Relaxed structures from a DFT study of these cases:
- Al on Ga's site near the interface of amorphous Al2O3 on amorphous InGa3Zn2O8
- Al on Ga's site with added H near the interface of amorphous Al2O3 on amorphous InGa3Zn2O8

They can include metastable forms and reference structures, such as a clean host or a free molecule. Learned potentials proposed many of the starting structures, and made any amorphous part.

A periodic cell (Al52Ga30HIn10O158Zn20, charge +1), relaxed in r2SCAN:
271
Lattice="11 0 0 0 11 0 0 0 25.3497" pbc="T T T"
Ga 8.344 3.861 0.231
O 7.845 9.363 0.226
O 0.261 9.891 0.282
In 2.511 3.892 0.41
Zn 7.512 0.302 0.7
Zn 3.591 0.681 0.672
O 5.67 7.184 0.844
Ga 9.561 9.079 0.923
Ga 5.54 5.218 0.959
Ga 3.346 7.31 1.024
O 5.771 3.171 1.209
O 8.893 5.428 1.195
O 3.676 5.459 1.153
In 10.913 6.162 1.207
O 1.454 7.703 1.22
O 8.984 2.799 1.622
O 2.956 2.295 1.677
Zn 10.934 2.861 1.691
O 3.272 10.121 1.738
O 0.354 0.972 1.753
Zn 1.425 9.722 1.891
O 8.964 10.523 2.147
O 6.268 0.34 2.2
O 9.842 7.769 2.322
O 0.721 4.489 2.36
Ga 6.032 2.086 2.625
O 5.992 5.463 2.813
Zn 8.273 6.396 2.795
O 3.871 7.814 2.771
Ga 10.271 0.365 3.134
Ga 5.59 7.268 3.216
O 7.246 7.979 3.183
Zn 8.681 3.69 3.259
Ga 2.795 1.997 3.453
Ga 3.825 9.866 3.458
In 7.275 10 3.495
O 0.361 9.825 3.603
O 4.624 2.512 3.866
Zn 4.748 4.553 3.911
Ga 10.684 8.082 3.935
O 7.27 2.464 3.952
O 2.83 0.341 4.144
Ga 1.245 4.801 4.096
O 0.923 6.724 4.055
O 10.004 1.832 4.264
O 8.721 5.229 4.347
Zn 2.819 7.121 4.37
O 5.394 9.797 4.409
O 1.713 2.919 4.589
O 3.078 5.167 4.689
O 8.648 10.684 4.953
O 5.079 7.217 5.088
O 2.933 8.921 5.052
Zn 1.576 10.333 5.138
Ga 8.31 1.532 5.208
Ga 5.457 2.41 5.562
O 5.859 4.222 5.636
O 9.96 7.99 5.608
Zn 10.826 2.78 5.783
O 0.518 4.657 5.872
Ga 4.613 8.852 5.957
O 6.663 1.153 6.137
In 7.778 4.918 6.195
Zn 4.856 5.89 6.388
Zn 10.885 6.431 6.379
O 8.793 2.869 6.502
In 2.47 3.863 6.547
O 4.024 2.393 6.744
In 9.167 9.602 6.716
O 0.559 10.269 6.725
O 4.554 10.428 7.013
O 7.139 9.164 7.241
H 9.908 4.652 7.45
O 1.406 7.039 7.444
Ga 6.329 10.795 7.391
O 0.98 2.434 7.453
O 9.404 5.478 7.5
O 6.437 6.027 7.563
O 3.727 5.085 7.736
Zn 1.536 0.567 7.774
O 4.273 8.023 7.776
Ga 0.892 8.716 7.803
O 8.915 0.252 8.116
O 10.138 8.739 8.44
Ga 4.46 1.888 8.453
In 8.065 2.202 8.488
O 6.148 1.147 8.71
Zn 2.953 6.704 8.69
Ga 3.897 9.755 8.697
In 6.24 7.807 8.776
O 3.17 0.701 8.902
Ga 5.464 4.809 8.889
O 2.063 9.486 8.935
O 7.154 4.008 9.002
Ga 0.403 2.726 9.237
O 9.679 3.244 9.52
Zn 8.727 5.16 9.456
O 4.538 3.275 9.649
O 5.536 9.673 9.643
O 0.279 0.872 9.743
O 1.665 3.943 9.806
Ga 9.603 10.968 9.842
O 4.95 6.283 9.912
O 7.885 7.149 9.906
Ga 9.58 7.88 9.953
O 10.233 6.228 10.324
Zn 1.946 0.039 10.382
Zn 6.304 0.242 10.581
O 8.218 1.041 10.574
O 2.321 6.903 10.676
Ga 3.128 3.319 10.82
O 9.795 9.471 10.978
In 0.865 5.383 11.214
O 3.06 9.811 11.318
O 2.469 1.739 11.505
In 9.186 2.615 11.688
Ga 4.337 6.418 11.684
Zn 7.753 6.344 11.79
Ga 2.225 8.336 11.93
O 5.316 1.062 12.038
O 3.526 4.679 12.018
O 0.029 3.54 12.057
O 8.211 4.498 12.089
O 6.003 7.004 12.334
Zn 3.697 0.18 12.546
O 10.293 1.045 12.792
Ga 1.071 1.542 12.768
O 8.457 7.885 12.927
Ga 9.845 9.12 12.852
O 3.478 7.49 13.016
O 0.625 8.334 12.96
O 0.718 5.654 13.297
Ga 6.192 1.897 13.386
O 1.967 0.04 13.475
Ga 6.688 8.293 13.509
O 8.041 2.14 13.591
O 6.003 3.713 13.628
Al 0.183 4.075 13.849
Al 7.842 4.121 13.797
Zn 4.125 4.175 13.754
O 6.549 10.088 13.751
O 1.387 2.779 14.027
Al 0.737 7.084 14.27
O 9.721 10.035 14.437
Ga 9.456 0.954 14.571
O 9.545 4.045 14.56
O 7.51 5.643 14.747
Al 3.759 7.528 14.84
O 4.216 5.729 15.013
O 5.527 1.398 15.096
O 5.784 7.642 15.075
O 3.408 9.336 15.091
Al 2.037 10.492 15.127
O 2.106 6.848 15.298
O 10.349 7.306 15.295
Al 6.483 10.878 15.3
O 3.32 3.457 15.5
Al 5.897 5.814 15.604
Al 8.79 6.518 15.704
Al 1.522 2.526 15.804
O 0.845 4.313 15.831
Al 2.551 5.157 15.85
O 8.08 0.4 15.891
O 10.568 1.923 15.858
O 2.342 0.967 16.033
Al 9.985 9.014 15.95
O 0.718 9.673 16.027
O 8.302 8.239 16.079
Al 4.823 2.727 16.156
Al 9.861 3.589 16.359
O 5.869 4.148 16.451
O 5.779 9.832 16.506
Al 6.634 8.242 16.723
Al 4.113 9.388 16.735
O 8.165 2.893 16.941
O 9.046 5.207 16.904
O 4.108 7.67 17.004
O 6.743 6.398 17.156
Al 7.381 4.442 17.349
Al 8.051 1.233 17.462
O 2.651 5.317 17.598
O 4.396 1.975 17.654
O 2.968 10.22 17.659
O 1.634 2.593 17.752
Al 1.214 9.647 17.761
Al 2.771 1.051 17.907
Al 2.941 6.992 18.141
O 10.27 9.142 18.087
O 10.413 3.495 18.178
O 1.483 7.981 18.228
O 6.623 0.644 18.323
Al 1.286 4.354 18.352
O 9.448 0.835 18.474
Al 0.012 1.826 18.523
O 6.931 8.566 18.451
O 0.99 0.238 18.57
O 0.215 5.751 18.592
Al 9.554 5.081 18.944
Al 7.336 6.861 18.917
Al 10.841 7.461 18.947
O 7.598 4.805 19.07
O 9.084 6.89 19.069
Al 5.225 1.591 19.205
Al 9.537 10.263 19.337
Al 6.467 10.093 19.367
O 3.488 0.97 19.664
O 4.824 9.373 19.668
O 3.542 6.816 19.773
O 6.044 2.944 20.13
O 1.979 4.254 20.071
O 6.05 6.468 20.084
O 0.561 1.917 20.238
O 8.042 10.085 20.228
Al 1.077 0.167 20.468
Al 6.236 4.729 20.521
O 5.803 0.492 20.619
Al 4.991 7.85 20.648
O 2.205 9.762 20.598
O 9.865 4.716 20.669
O 0.27 7.523 20.672
Al 3.88 10.511 20.671
Al 3.023 5.514 20.824
O 10.53 10.336 20.76
Al 1.39 3.042 21.247
O 4.457 4.639 21.413
Al 6.649 1.847 21.48
Al 0.117 5.85 21.524
Al 1.814 8.163 21.533
O 6.324 8.579 21.659
O 1.869 6.255 21.928
O 3.672 8.171 21.906
Al 7.686 9.572 21.893
O 8.33 2.351 21.981
O 7.265 4.895 22.035
Al 8.958 4.228 22.148
O 1.09 0.418 22.269
O 2.77 2.455 22.253
O 0.48 3.976 22.396
O 4.005 10.932 22.488
Al 10.71 10.184 22.58
Al 4.209 3.405 22.664
O 9.181 9.061 22.713
O 5.702 2.473 22.849
O 9.853 6.042 22.76
O 7.184 0.089 22.869
Al 2.565 0.825 23.042
O 0.898 8.838 23.041
Al 8.513 1.347 23.461
Al 6.644 5.76 23.461
Al 9.303 7.478 23.539
Al 4.265 7.903 23.514
Al 5.457 10.783 23.539
O 5.071 6.389 23.554
O 10.024 0.477 23.876
O 9.312 3.786 23.954
Al 0.077 3.962 24.07
O 7.646 7.103 24.059
O 5.426 9.132 24.193
O 4.094 3.482 24.428
O 2.147 0.552 24.699
O 2.926 8.007 24.667
Al 5.753 2.598 24.766
O 6.682 4.559 24.833
Al 1.1 8.389 24.785
O 5.178 0.86 24.911
O 7.584 1.917 24.875
O 0.958 5.161 25.004
O 10.316 7.696 24.988
O 0.552 2.597 25.091
Al 6.634 8.175 25.09
Al 0.433 0.75 25.221

A periodic cell (Al52Ga30HIn10O158Zn20, charge -1), relaxed in r2SCAN:
271
Lattice="11 0 0 0 11 0 0 0 25.3497" pbc="T T T"
Ga 8.391 3.838 0.147
O 7.882 9.366 0.199
O 0.312 9.864 0.243
In 2.55 3.895 0.419
Zn 7.63 0.353 0.715
Zn 3.621 0.666 0.701
O 5.643 7.162 0.712
Ga 9.605 9.06 0.888
Ga 5.582 5.216 0.972
Ga 3.457 7.317 1.012
O 8.958 5.398 1.062
O 5.813 3.194 1.2
O 3.719 5.447 1.159
In 10.988 6.15 1.23
O 1.529 7.685 1.177
O 9.104 2.703 1.436
Zn 0.054 2.827 1.625
O 0.433 0.936 1.706
O 3.012 2.292 1.689
O 3.322 10.078 1.737
Zn 1.472 9.65 1.879
O 9.018 10.523 2.09
O 6.328 0.391 2.178
O 0.809 4.449 2.314
O 9.869 7.759 2.282
Ga 6.073 2.129 2.645
Zn 8.285 6.369 2.636
O 6.02 5.501 2.828
O 3.938 7.785 2.792
Ga 10.346 0.328 3.086
Zn 8.914 3.524 3.113
O 7.274 7.959 3.093
Ga 5.629 7.286 3.374
In 7.296 9.985 3.429
Ga 2.826 2.025 3.478
Ga 3.851 9.86 3.475
O 0.396 9.781 3.57
O 7.377 2.532 3.895
O 4.669 2.564 3.891
Zn 4.731 4.596 3.901
O 0.963 6.722 3.866
Ga 10.679 8.036 3.944
O 8.981 5.167 4.037
O 2.857 0.349 4.135
Ga 1.222 4.829 4.094
O 10.035 1.815 4.17
Zn 2.797 7.143 4.362
O 5.437 9.748 4.387
O 1.721 2.957 4.583
O 3.087 5.211 4.725
O 8.639 10.647 4.905
Ga 8.331 1.48 5.143
O 2.974 8.923 5.061
Zn 1.589 10.329 5.128
O 5.163 7.235 5.2
Ga 5.449 2.5 5.622
O 5.992 4.295 5.642
O 9.97 7.961 5.612
Zn 10.884 2.752 5.747
O 0.458 4.703 5.845
In 8.075 4.684 5.814
Ga 4.651 8.877 6.023
O 6.654 1.197 6.07
O 8.882 2.771 6.434
Zn 4.946 5.834 6.416
In 2.421 3.978 6.608
Zn 10.638 6.322 6.617
In 9.04 9.537 6.686
O 0.486 10.273 6.654
O 4.019 2.528 6.776
O 4.52 10.509 6.99
O 6.983 9.181 7.237
O 0.982 2.455 7.429
O 8.899 5.778 7.354
Ga 6.309 10.881 7.363
O 1.256 7.016 7.512
H 7.287 6.155 7.652
Zn 1.446 0.562 7.753
O 3.764 5.169 7.796
O 6.31 6.253 7.798
Ga 0.794 8.736 7.756
O 4.168 8.126 7.851
O 8.746 0.245 8.072
In 8.002 2.257 8.428
Ga 4.393 1.964 8.484
O 10.052 8.845 8.467
O 6.088 1.222 8.687
Zn 2.87 6.778 8.705
Ga 3.791 9.886 8.668
O 3.097 0.777 8.919
O 1.947 9.596 8.86
O 7.065 4.062 9.027
Ga 5.375 4.856 9.034
In 6.075 8 8.99
Ga 0.339 2.757 9.175
Zn 8.779 5.111 9.197
O 9.61 3.262 9.479
O 0.177 0.906 9.7
O 4.471 3.304 9.742
O 5.356 9.819 9.742
O 1.6 3.981 9.787
Ga 9.525 10.943 9.768
O 4.839 6.353 10.032
O 7.744 7.387 10.046
Ga 9.476 7.941 9.953
O 10.045 6.23 10.267
Zn 1.814 0.071 10.369
Zn 6.264 0.342 10.577
O 8.167 1.036 10.568
O 2.089 6.977 10.624
Ga 3.022 3.368 10.858
O 9.799 9.502 11.012
In 0.728 5.443 11.127
O 2.914 9.849 11.321
O 2.4 1.772 11.547
In 9.109 2.603 11.643
Zn 7.81 6.317 11.744
Ga 4.401 6.391 11.821
Ga 2.164 8.326 11.909
O 10.962 3.549 11.961
O 5.276 1.08 12.086
O 3.479 4.706 12.075
O 8.208 4.481 12.164
Zn 3.637 0.201 12.496
O 6.06 6.911 12.455
O 10.265 1.109 12.849
Ga 1.047 1.562 12.83
Ga 9.842 9.127 12.863
O 3.469 7.516 13.003
O 8.504 7.84 12.995
O 0.62 8.353 13.026
O 0.602 5.667 13.269
Ga 6.168 1.891 13.426
O 1.947 0.085 13.526
O 8.013 2.14 13.649
Ga 6.746 8.258 13.556
O 5.978 3.705 13.691
Al 0.048 4.071 13.669
Zn 4.096 4.141 13.775
Al 7.822 4.098 13.847
O 6.579 10.054 13.789
O 1.279 2.877 14.075
Al 0.705 7.066 14.28
O 9.718 10.038 14.46
Ga 9.44 0.957 14.599
O 9.556 4.047 14.606
O 7.509 5.611 14.812
Al 3.745 7.52 14.837
O 4.215 5.723 15.022
O 5.524 1.377 15.139
O 5.785 7.629 15.11
O 3.389 9.322 15.104
Al 2.025 10.49 15.152
O 2.096 6.801 15.275
Al 6.491 10.861 15.323
O 10.356 7.291 15.356
O 3.307 3.44 15.51
Al 5.888 5.803 15.631
Al 8.793 6.505 15.736
Al 1.473 2.525 15.846
O 8.083 0.383 15.924
O 10.564 1.913 15.905
Al 2.571 5.143 15.885
O 2.323 0.974 16.047
Al 9.979 9.008 15.962
O 0.883 4.293 16.138
O 8.294 8.227 16.098
O 0.71 9.668 16.051
Al 4.814 2.714 16.176
Al 9.882 3.586 16.397
O 5.847 4.14 16.494
O 5.775 9.821 16.528
Al 6.625 8.227 16.744
Al 4.109 9.384 16.74
O 8.158 2.885 16.947
O 9.047 5.196 16.939
O 4.106 7.671 17.012
O 6.739 6.384 17.186
Al 7.378 4.431 17.363
Al 8.053 1.228 17.484
O 2.723 5.326 17.625
O 4.386 1.958 17.67
O 2.957 10.216 17.656
O 1.63 2.539 17.813
Al 1.208 9.632 17.78
Al 2.763 1.039 17.925
O 10.27 9.121 18.107
O 10.386 3.468 18.221
Al 1.265 4.358 18.224
Al 2.958 6.997 18.159
O 1.491 7.968 18.238
O 6.624 0.627 18.33
O 9.449 0.828 18.495
O 6.942 8.551 18.468
O 0.973 0.208 18.601
Al 0.014 1.816 18.562
O 0.208 5.748 18.564
Al 7.342 6.846 18.936
Al 9.562 5.063 18.951
Al 10.843 7.441 18.956
O 7.602 4.782 19.085
O 9.085 6.873 19.099
Al 5.223 1.56 19.21
Al 9.556 10.258 19.348
Al 6.475 10.073 19.387
O 4.822 9.355 19.646
O 3.488 0.939 19.677
O 3.558 6.825 19.787
O 1.972 4.26 20.017
O 6.057 2.909 20.118
O 6.052 6.443 20.087
O 8.061 10.089 20.229
O 0.56 1.891 20.276
Al 1.086 0.146 20.488
Al 6.237 4.699 20.51
O 5.808 0.46 20.616
Al 5.005 7.836 20.642
O 2.203 9.736 20.583
O 9.891 4.692 20.668
O 0.288 7.487 20.675
Al 3.88 10.468 20.678
Al 3.033 5.488 20.787
O 10.539 10.317 20.779
Al 1.431 3.048 21.204
O 4.459 4.594 21.362
Al 6.663 1.81 21.469
Al 0.158 5.81 21.534
Al 1.838 8.14 21.524
O 6.358 8.581 21.605
O 8.344 2.328 21.93
O 1.917 6.252 21.916
O 3.697 8.219 21.889
Al 7.714 9.566 21.892
O 7.281 4.871 22.014
Al 8.96 4.196 22.112
O 2.79 2.436 22.228
O 1.121 0.375 22.287
O 0.567 4.007 22.368
O 4.029 10.927 22.479
Al 4.224 3.391 22.645
Al 10.732 10.153 22.593
O 9.201 9.036 22.713
O 7.207 0.095 22.844
O 5.715 2.457 22.826
O 9.878 6.008 22.761
Al 2.597 0.818 23.041
O 0.924 8.802 23.027
Al 8.555 1.366 23.435
Al 6.661 5.755 23.432
O 5.089 6.379 23.4
Al 9.337 7.449 23.537
Al 4.306 7.902 23.484
Al 5.481 10.801 23.535
O 10.042 0.461 23.861
O 9.367 3.694 23.87
Al 0.13 3.944 24.035
O 7.665 7.098 24.028
O 5.473 9.136 24.146
O 4.116 3.486 24.406
O 2.984 7.994 24.641
O 2.206 0.518 24.695
O 7.584 1.922 24.824
Al 5.769 2.602 24.755
O 6.706 4.551 24.791
Al 1.154 8.355 24.768
O 5.18 0.873 24.898
O 0.632 2.564 25.02
O 0.988 5.144 24.983
O 10.361 7.673 24.969
Al 6.671 8.188 25.06
Al 0.489 0.716 25.196

A periodic cell (Al52Ga30HIn10O158Zn20, charge +1), relaxed in r2SCAN:
271
Lattice="11 0 0 0 11 0 0 0 25.3497" pbc="T T T"
Ga 8.348 3.859 0.232
O 7.85 9.362 0.231
O 0.261 9.889 0.283
In 2.513 3.893 0.413
Zn 7.529 0.305 0.706
Zn 3.592 0.677 0.671
O 5.671 7.185 0.843
Ga 9.565 9.075 0.929
Ga 5.544 5.221 0.961
Ga 3.352 7.311 1.024
O 5.774 3.172 1.209
O 8.9 5.419 1.207
O 3.68 5.46 1.156
In 10.921 6.162 1.216
O 1.459 7.703 1.219
O 8.988 2.786 1.617
O 2.96 2.291 1.675
Zn 10.938 2.857 1.688
O 3.27 10.12 1.74
O 0.356 0.968 1.759
Zn 1.423 9.721 1.895
O 8.966 10.525 2.15
O 6.271 0.337 2.197
O 9.843 7.766 2.329
O 0.733 4.479 2.352
Ga 6.033 2.082 2.621
O 5.992 5.462 2.817
Zn 8.278 6.387 2.81
O 3.875 7.815 2.773
Ga 10.271 0.367 3.144
Ga 5.59 7.265 3.229
O 7.248 7.971 3.194
Zn 8.693 3.682 3.25
Ga 2.792 1.991 3.45
Ga 3.823 9.863 3.46
In 7.272 9.993 3.492
O 0.358 9.822 3.604
O 4.625 2.503 3.862
O 7.27 2.465 3.947
Zn 4.745 4.543 3.904
Ga 10.689 8.074 3.945
O 0.927 6.712 4.029
O 2.828 0.337 4.148
Ga 1.249 4.791 4.093
O 10.007 1.837 4.281
O 8.724 5.207 4.353
Zn 2.812 7.118 4.363
O 5.391 9.793 4.412
O 1.722 2.919 4.587
O 3.082 5.167 4.689
O 8.647 10.686 4.945
O 5.07 7.219 5.096
O 2.922 8.918 5.054
Zn 1.567 10.335 5.139
Ga 8.306 1.532 5.198
Ga 5.45 2.396 5.559
O 5.851 4.21 5.638
O 9.989 7.992 5.624
Zn 10.776 2.817 5.833
O 0.516 4.65 5.865
Ga 4.596 8.848 5.962
O 6.668 1.148 6.135
In 7.776 4.859 6.199
Zn 4.837 5.875 6.376
Zn 10.882 6.377 6.407
O 8.78 2.878 6.505
In 2.466 3.842 6.539
O 4.026 2.38 6.746
In 9.193 9.629 6.708
O 0.535 10.262 6.718
O 4.557 10.425 7.014
O 7.165 9.164 7.26
Ga 6.331 10.786 7.384
O 0.984 2.416 7.451
O 9.219 5.828 7.474
O 1.403 7.027 7.451
O 6.396 6.041 7.565
H 8.784 6.685 7.589
O 3.714 5.072 7.732
Zn 1.527 0.544 7.79
O 4.247 8.034 7.793
Ga 0.877 8.701 7.794
O 8.948 0.264 8.121
O 10.121 8.706 8.434
Ga 4.473 1.891 8.456
In 8.07 2.192 8.491
O 6.158 1.139 8.708
Zn 2.947 6.688 8.689
Ga 3.884 9.767 8.704
In 6.211 7.814 8.794
O 3.182 0.71 8.914
O 7.18 4.02 8.938
Ga 5.474 4.819 8.874
O 2.034 9.531 8.903
Ga 0.409 2.74 9.22
Zn 8.807 5.106 9.417
O 9.684 3.244 9.523
O 4.564 3.281 9.651
O 5.523 9.677 9.652
O 0.282 0.891 9.758
O 1.674 3.946 9.806
O 4.944 6.277 9.919
O 7.883 7.166 9.895
Ga 9.616 10.98 9.854
Ga 9.578 7.888 9.98
O 10.232 6.223 10.318
Zn 1.948 0.059 10.39
Zn 6.307 0.238 10.581
O 8.222 1.043 10.577
O 2.306 6.908 10.669
Ga 3.142 3.324 10.813
O 9.816 9.481 10.983
In 0.869 5.383 11.217
O 3.055 9.81 11.302
O 2.485 1.748 11.512
In 9.196 2.612 11.697
Ga 4.351 6.413 11.694
Zn 7.759 6.334 11.76
Ga 2.228 8.334 11.925
O 5.324 1.057 12.039
O 3.529 4.68 12.019
O 0.036 3.541 12.06
O 8.214 4.491 12.086
O 6.018 6.994 12.334
Zn 3.703 0.175 12.539
O 10.302 1.044 12.795
Ga 1.081 1.546 12.768
O 8.472 7.881 12.91
Ga 9.856 9.122 12.859
O 3.488 7.493 13.009
O 0.633 8.336 12.965
O 0.718 5.657 13.299
Ga 6.198 1.895 13.387
O 1.976 0.039 13.47
Ga 6.706 8.284 13.507
O 8.047 2.138 13.594
O 6.008 3.711 13.627
Al 7.846 4.122 13.795
Zn 4.128 4.168 13.754
O 6.564 10.079 13.75
Al 0.19 4.077 13.854
O 1.393 2.78 14.029
Al 0.742 7.085 14.274
O 9.727 10.035 14.442
Ga 9.462 0.953 14.575
O 9.55 4.043 14.561
O 7.516 5.643 14.746
Al 3.767 7.528 14.836
O 4.222 5.727 15.009
O 5.533 1.394 15.095
O 5.79 7.64 15.072
O 3.415 9.335 15.088
Al 2.043 10.491 15.123
O 2.115 6.848 15.296
O 10.354 7.305 15.3
Al 6.491 10.873 15.297
O 3.327 3.456 15.501
Al 5.902 5.812 15.602
Al 8.795 6.516 15.707
Al 1.528 2.526 15.805
O 0.852 4.314 15.829
Al 2.559 5.157 15.85
O 8.085 0.399 15.892
O 10.574 1.923 15.86
O 2.347 0.966 16.032
Al 9.99 9.013 15.958
O 0.726 9.671 16.025
O 8.305 8.238 16.077
Al 4.83 2.723 16.156
Al 9.863 3.587 16.36
O 5.874 4.146 16.449
O 5.785 9.83 16.504
Al 6.637 8.239 16.722
Al 4.119 9.387 16.733
O 8.168 2.892 16.943
O 9.05 5.204 16.905
O 4.114 7.669 17.003
O 6.747 6.395 17.154
Al 7.384 4.441 17.35
Al 8.054 1.231 17.464
O 2.656 5.317 17.598
O 4.402 1.973 17.653
O 2.975 10.22 17.657
O 1.639 2.593 17.752
Al 1.221 9.646 17.759
Al 2.777 1.05 17.907
Al 2.946 6.992 18.14
O 10.272 9.141 18.081
O 10.418 3.494 18.178
O 1.488 7.981 18.226
O 6.627 0.642 18.323
Al 1.291 4.354 18.352
O 9.453 0.833 18.473
Al 0.016 1.824 18.522
O 6.935 8.564 18.45
O 0.995 0.236 18.569
O 0.219 5.75 18.59
Al 9.558 5.08 18.944
Al 7.34 6.859 18.917
Al 10.846 7.459 18.946
O 7.602 4.804 19.07
O 9.088 6.89 19.067
Al 5.229 1.589 19.205
Al 9.54 10.261 19.336
Al 6.471 10.091 19.367
O 3.492 0.969 19.663
O 4.827 9.372 19.668
O 3.545 6.815 19.774
O 6.048 2.943 20.131
O 1.982 4.253 20.071
O 6.053 6.466 20.083
O 0.565 1.915 20.237
O 8.046 10.083 20.227
Al 1.08 0.165 20.468
Al 6.238 4.728 20.522
O 5.806 0.491 20.62
Al 4.995 7.848 20.648
O 2.209 9.761 20.598
O 9.869 4.716 20.668
O 0.274 7.522 20.67
Al 3.884 10.51 20.671
Al 3.026 5.513 20.824
O 10.534 10.332 20.759
Al 1.392 3.041 21.247
O 4.46 4.637 21.412
Al 6.652 1.847 21.481
Al 0.119 5.85 21.524
Al 1.818 8.162 21.534
O 6.328 8.577 21.658
O 1.872 6.253 21.928
O 3.676 8.17 21.907
Al 7.69 9.57 21.894
O 8.333 2.35 21.982
O 7.269 4.894 22.036
Al 8.962 4.228 22.149
O 1.092 0.416 22.268
O 2.772 2.454 22.255
O 0.481 3.974 22.396
O 4.008 10.931 22.488
Al 10.713 10.182 22.58
Al 4.211 3.405 22.665
O 9.184 9.06 22.714
O 5.704 2.473 22.849
O 9.856 6.043 22.76
O 7.187 0.088 22.869
Al 2.567 0.824 23.043
O 0.901 8.836 23.042
Al 8.516 1.345 23.461
Al 6.648 5.76 23.462
Al 9.307 7.477 23.542
Al 4.27 7.903 23.515
Al 5.46 10.783 23.54
O 5.075 6.388 23.55
O 10.026 0.475 23.876
O 9.315 3.787 23.955
Al 0.081 3.96 24.072
O 7.65 7.103 24.061
O 5.431 9.132 24.192
O 4.096 3.483 24.429
O 2.147 0.547 24.699
O 2.93 8.007 24.667
Al 5.754 2.597 24.767
O 6.687 4.56 24.835
Al 1.103 8.387 24.787
O 5.177 0.861 24.91
O 7.585 1.916 24.875
O 0.96 5.16 25.006
O 10.319 7.692 24.992
O 0.554 2.593 25.09
Al 6.638 8.175 25.091
Al 0.434 0.746 25.223
